Relaxed point defects in CuAlLiGaS4 (I-4)

Each is one defect in a periodic cell, named by the atoms that it adds and removes. Nearby atoms may have rearranged, and its site needn't be the most stable one. Unless it was free, the lattice is the bulk crystal's, which may come from another functional.

P in place of one S atom (Al6Cu6Ga6Li6PS23, charge +1), loosely relaxed in r2SCAN+rVV10:
48
Lattice="2.6864 -8.0591 -5.2177 2.6864 8.0591 -5.2177 8.0591 -2.6864 5.2177" pbc="T T T"
Li 5.435 -2.626 -7.944
S 3.968 -3.868 -6.573
S 4.067 1.297 -6.587
S 6.723 -1.259 -6.532
Al 5.339 -0.01 -5.275
Cu 8.052 -2.568 -5.227
Cu 2.722 8.009 -5.215
Al 5.238 -4.923 -5.102
P 4.399 -6.953 -4.357
S 11.998 -4.01 -4.012
S 9.494 -1.334 -3.984
S 6.739 1.266 -3.993
S 4.081 3.919 -4.009
S 6.686 -3.807 -3.866
S 4.049 -1.248 -3.903
Ga 5.737 2.908 -2.95
Li 2.803 -5.421 -2.78
Ga 10.752 2.621 -2.653
Ga 5.447 -8.082 -2.625
Li 8.035 -5.33 -2.615
Ga 10.741 -2.682 -2.644
Li 8.084 -0.083 -2.575
Ga 5.351 -2.544 -2.539
Li 2.614 0.053 -2.521
Li 8.133 5.265 -2.46
S 9.467 -9.332 -1.27
S 6.731 -6.78 -1.274
S 4.06 -3.984 -1.324
S 9.38 -3.886 -1.277
S 1.3 -1.49 -1.302
S 9.414 1.367 -1.292
S 6.637 -1.297 -1.163
S 6.589 3.896 -1.184
S 3.453 1.19 -0.578
Cu 10.742 -0.076 -0.075
Al 8.107 -8.046 -0.025
Cu 5.38 -5.37 -0.023
Cu 10.716 -5.241 0.017
Al 2.687 -2.726 -0.041
Al 8.031 -2.633 0.038
Al 8.055 2.611 0.001
Cu 5.255 -0.068 0.203
S 9.396 -6.693 1.232
S 6.779 -4.069 1.271
S 9.352 -1.288 1.292
S 6.743 1.326 1.294
S 3.989 -1.56 1.396
Ga 8.067 0.044 2.624

P in place of one S atom (Al6Cu6Ga6Li6PS23, charge +3), loosely relaxed in r2SCAN+rVV10:
48
Lattice="2.6864 -8.0591 -5.2177 2.6864 8.0591 -5.2177 8.0591 -2.6864 5.2177" pbc="T T T"
Li 5.437 -2.679 -7.994
Ga 8.097 -0.145 -7.803
S 3.942 -3.834 -6.608
S 4.055 1.297 -6.597
S 6.663 -1.319 -6.532
Al 5.322 0 -5.272
Al 5.388 5.293 -5.251
Cu 8.027 -2.587 -5.238
Al 5.211 -4.857 -5.145
P 4.439 -6.957 -4.409
S 12.023 -4.003 -4.015
S 9.468 -1.341 -3.994
S 6.766 1.239 -4.01
S 4.106 3.886 -4.016
S 6.665 -3.805 -3.864
S 4.047 -1.25 -3.899
Ga 5.793 2.898 -2.985
Li 2.731 -5.368 -2.734
Ga 10.733 -2.677 -2.655
Li 8.023 -5.33 -2.617
Li 8.104 -0.071 -2.555
Ga 10.743 2.648 -2.634
Ga 5.345 -2.53 -2.521
Li 2.665 0.063 -2.53
Li 8.155 5.277 -2.41
S 6.679 -6.794 -1.329
S 4.075 -3.995 -1.324
S 9.373 -3.886 -1.29
S 1.35 -1.468 -1.284
S 9.44 1.378 -1.275
S 9.502 -9.274 -1.218
S 6.598 3.883 -1.195
S 6.659 -1.295 -1.144
S 3.473 1.191 -0.463
Cu 10.735 -0.086 -0.064
Al 8.055 -8.016 -0.012
Cu 5.403 -5.367 -0.014
Cu 10.687 -5.224 0.027
Al 8.067 2.617 -0.01
Al 8.05 -2.648 0.057
Cu 5.289 -0.076 0.208
S 9.366 -6.661 1.22
S 6.769 -4.054 1.288
S 9.366 -1.292 1.314
S 6.733 1.335 1.276
S 4.004 -1.574 1.39
Ga 8.076 0.058 2.596
Cu 8.063 -2.74 5.134

P in place of one S atom (Al6Cu6Ga6Li6PS23, charge +2, atomic moments summing to 0.8 μB), loosely relaxed in r2SCAN+rVV10:
48
Lattice="2.6864 -8.0591 -5.2177 2.6864 8.0591 -5.2177 8.0591 -2.6864 5.2177" pbc="T T T"
Li 5.435 -2.657 -7.963
Ga 8.109 -0.103 -7.817
S 3.948 -3.85 -6.59
S 4.063 1.304 -6.596
S 6.687 -1.297 -6.524
Al 5.326 -0.001 -5.274
Al 5.384 5.302 -5.255
Cu 8.042 -2.584 -5.227
Al 5.221 -4.883 -5.129
P 4.424 -6.959 -4.38
S 12.012 -4.008 -4.009
S 9.479 -1.341 -3.984
S 6.752 1.248 -3.997
S 4.097 3.903 -4.008
S 6.668 -3.809 -3.864
S 4.052 -1.25 -3.899
Ga 5.781 2.913 -2.975
Li 2.773 -5.389 -2.763
Ga 10.746 2.631 -2.652
Li 8.029 -5.325 -2.615
Ga 10.735 -2.676 -2.643
Li 8.097 -0.074 -2.562
Ga 5.347 -2.538 -2.527
Li 2.647 0.06 -2.525
Li 8.147 5.275 -2.436
S 6.694 -6.782 -1.314
S 4.068 -3.994 -1.326
S 9.378 -3.886 -1.284
S 1.333 -1.484 -1.296
S 9.432 1.375 -1.284
S 9.481 -9.289 -1.24
S 6.651 -1.296 -1.154
S 6.599 3.894 -1.188
S 3.456 1.188 -0.507
Cu 10.744 -0.078 -0.069
Al 8.061 -8.021 -0.016
Cu 5.385 -5.37 -0.014
Cu 10.703 -5.229 0.027
Al 8.042 -2.644 0.046
Al 8.065 2.613 -0.009
Cu 5.274 -0.074 0.206
S 9.381 -6.68 1.22
S 6.773 -4.061 1.28
S 9.362 -1.293 1.301
S 6.737 1.336 1.283
S 3.995 -1.572 1.392
Ga 8.077 0.053 2.601
Cu 8.073 -2.739 5.156
